Relaxed structures: La2CrGa6

Films of La2CrGa6 with (110) faces were cut to different thicknesses. Each has the bulk's composition, and bare surfaces. Indices refer to the conventional cell of the ordered crystal (Fm-3m). The in-plane lattice was held at the bulk's, and all atoms relaxed.

The (110) surface of La2CrGa6 (Fm-3m), 6.3 Å film, spin-polarized, not the ground state, relaxed in r2SCAN:
18
Lattice="6.4115 0 0 0 9.0673 0 0 0 18.8736" pbc="T T F"
Ga 1.781 0 6.527
Ga 4.63 0 6.527
Ga 3.206 1.949 7.541
Ga 3.206 7.118 7.541
La 0 2.221 7.963
La 0 6.846 7.963
Cr 3.206 4.534 8.059
Ga 1.954 0 9.134
Ga 4.458 0 9.134
Ga 1.252 4.534 9.74
Ga 5.16 4.534 9.74
Cr 0 0 10.814
La 3.206 2.313 10.911
La 3.206 6.755 10.911
Ga 0 2.584 11.333
Ga 0 6.483 11.333
Ga 1.425 4.534 12.346
Ga 4.987 4.534 12.346

The (110) surface of La2CrGa6 (Fm-3m), 6.3 Å film, spin-polarized, not the ground state, relaxed in PBEsol:
18
Lattice="6.2835 0 0 0 8.8863 0 0 0 18.8736" pbc="T T F"
Ga 1.645 0 6.524
Ga 4.638 0 6.524
Ga 3.142 1.929 7.537
Ga 3.142 6.958 7.537
La 0 2.257 7.958
La 0 6.629 7.958
Cr 3.142 4.443 8.064
Ga 1.864 0 9.123
Ga 4.419 0 9.123
Ga 1.277 4.443 9.751
Ga 5.006 4.443 9.751
Cr 0 0 10.81
La 3.142 2.186 10.916
La 3.142 6.7 10.916
Ga 0 2.515 11.337
Ga 0 6.372 11.337
Ga 1.497 4.443 12.349
Ga 4.787 4.443 12.349

The (110) surface of La2CrGa6 (Fm-3m), 9.4 Å film, spin-polarized, not the ground state, relaxed in r2SCAN:
27
Lattice="6.4115 0 0 0 9.0673 0 0 0 22.0154" pbc="T T F"
Ga 1.811 0 6.521
Ga 4.6 0 6.521
Ga 3.206 1.94 7.577
Ga 3.206 7.127 7.577
La 0 2.24 7.858
La 0 6.827 7.858
Cr 3.206 4.534 7.972
Ga 1.917 0 9.167
Ga 4.495 0 9.167
Ga 1.301 4.534 9.664
Ga 5.11 4.534 9.664
Cr 0 0 11.008
La 3.206 2.3 11.008
Ga 0 2.586 11.008
Ga 0 6.482 11.008
La 3.206 6.767 11.008
Ga 1.301 4.534 12.352
Ga 5.11 4.534 12.352
Ga 1.917 0 12.848
Ga 4.495 0 12.848
Cr 3.206 4.534 14.044
La 0 2.24 14.157
La 0 6.827 14.157
Ga 3.206 1.94 14.439
Ga 3.206 7.127 14.439
Ga 1.811 0 15.495
Ga 4.6 0 15.495

The (110) surface of La2CrGa6 (Fm-3m), 9.4 Å film, spin-polarized, not the ground state, relaxed in PBEsol:
27
Lattice="6.2835 0 0 0 8.8863 0 0 0 22.0154" pbc="T T F"
Ga 1.724 0 6.561
Ga 4.56 0 6.561
Ga 3.142 1.92 7.644
Ga 3.142 6.966 7.644
La 0 2.247 7.882
La 0 6.639 7.882
Cr 3.142 4.443 7.987
Ga 1.818 0 9.22
Ga 4.465 0 9.22
Ga 1.316 4.443 9.672
Ga 4.968 4.443 9.672
Cr 0 0 11.008
La 3.142 2.218 11.008
Ga 0 2.492 11.008
Ga 0 6.395 11.008
La 3.142 6.668 11.008
Ga 1.316 4.443 12.344
Ga 4.968 4.443 12.344
Ga 1.818 0 12.796
Ga 4.465 0 12.796
Cr 3.142 4.443 14.029
La 0 2.247 14.133
La 0 6.639 14.133
Ga 3.142 1.92 14.372
Ga 3.142 6.966 14.372
Ga 1.724 0 15.454
Ga 4.56 0 15.454

The (110) surface of La2CrGa6 (Fm-3m), 12.6 Å film, spin-polarized, not the ground state, relaxed in r2SCAN:
36
Lattice="6.4115 0 0 0 9.0673 0 0 0 25.1573" pbc="T T F"
Ga 1.806 0 6.474
Ga 4.605 0 6.474
Ga 3.206 1.951 7.51
Ga 3.206 7.116 7.51
La 0 2.249 7.843
La 0 6.818 7.843
Cr 3.206 4.534 7.96
Ga 1.914 0 9.121
Ga 4.497 0 9.121
Ga 1.302 4.534 9.682
Ga 5.11 4.534 9.682
Cr 0 0 10.951
La 3.206 2.286 10.966
Ga 0 2.592 11.003
Ga 0 6.475 11.003
La 3.206 6.781 10.966
Ga 1.351 4.534 12.362
Ga 5.061 4.534 12.362
Ga 1.855 0 12.796
Ga 4.557 0 12.796
Ga 3.206 1.941 14.155
La 0 2.248 14.192
Cr 3.206 4.534 14.206
La 0 6.82 14.192
Ga 3.206 7.126 14.155
Ga 1.904 0 15.475
Ga 4.508 0 15.475
Ga 1.291 4.534 16.036
Ga 5.12 4.534 16.036
Cr 0 0 17.197
La 3.206 2.285 17.315
La 3.206 6.782 17.315
Ga 0 2.583 17.647
Ga 0 6.485 17.647
Ga 1.4 4.534 18.683
Ga 5.012 4.534 18.683

The (110) surface of La2CrGa6 (Fm-3m), 12.6 Å film, spin-polarized, not the ground state, relaxed in PBEsol:
36
Lattice="6.2835 0 0 0 8.8863 0 0 0 25.1573" pbc="T T F"
Ga 1.719 0 6.555
Ga 4.565 0 6.555
Ga 3.142 1.935 7.603
Ga 3.142 6.952 7.603
La 0 2.255 7.899
La 0 6.631 7.899
Cr 3.142 4.443 8.022
Ga 1.82 0 9.209
Ga 4.464 0 9.209
Ga 1.307 4.443 9.715
Ga 4.977 4.443 9.715
Cr 0 0 10.978
La 3.142 2.228 10.984
Ga 0 2.492 11.029
Ga 0 6.394 11.029
La 3.142 6.658 10.984
Ga 1.363 4.443 12.404
Ga 4.92 4.443 12.404
Ga 1.778 0 12.754
Ga 4.505 0 12.754
Ga 3.142 1.951 14.128
Ga 3.142 6.935 14.128
La 0 2.215 14.173
Cr 3.142 4.443 14.179
La 0 6.671 14.173
Ga 1.835 0 15.443
Ga 4.449 0 15.443
Ga 1.322 4.443 15.948
Ga 4.962 4.443 15.948
Cr 0 0 17.135
La 3.142 2.188 17.258
La 3.142 6.698 17.258
Ga 0 2.509 17.554
Ga 0 6.378 17.554
Ga 1.423 4.443 18.602
Ga 4.861 4.443 18.602
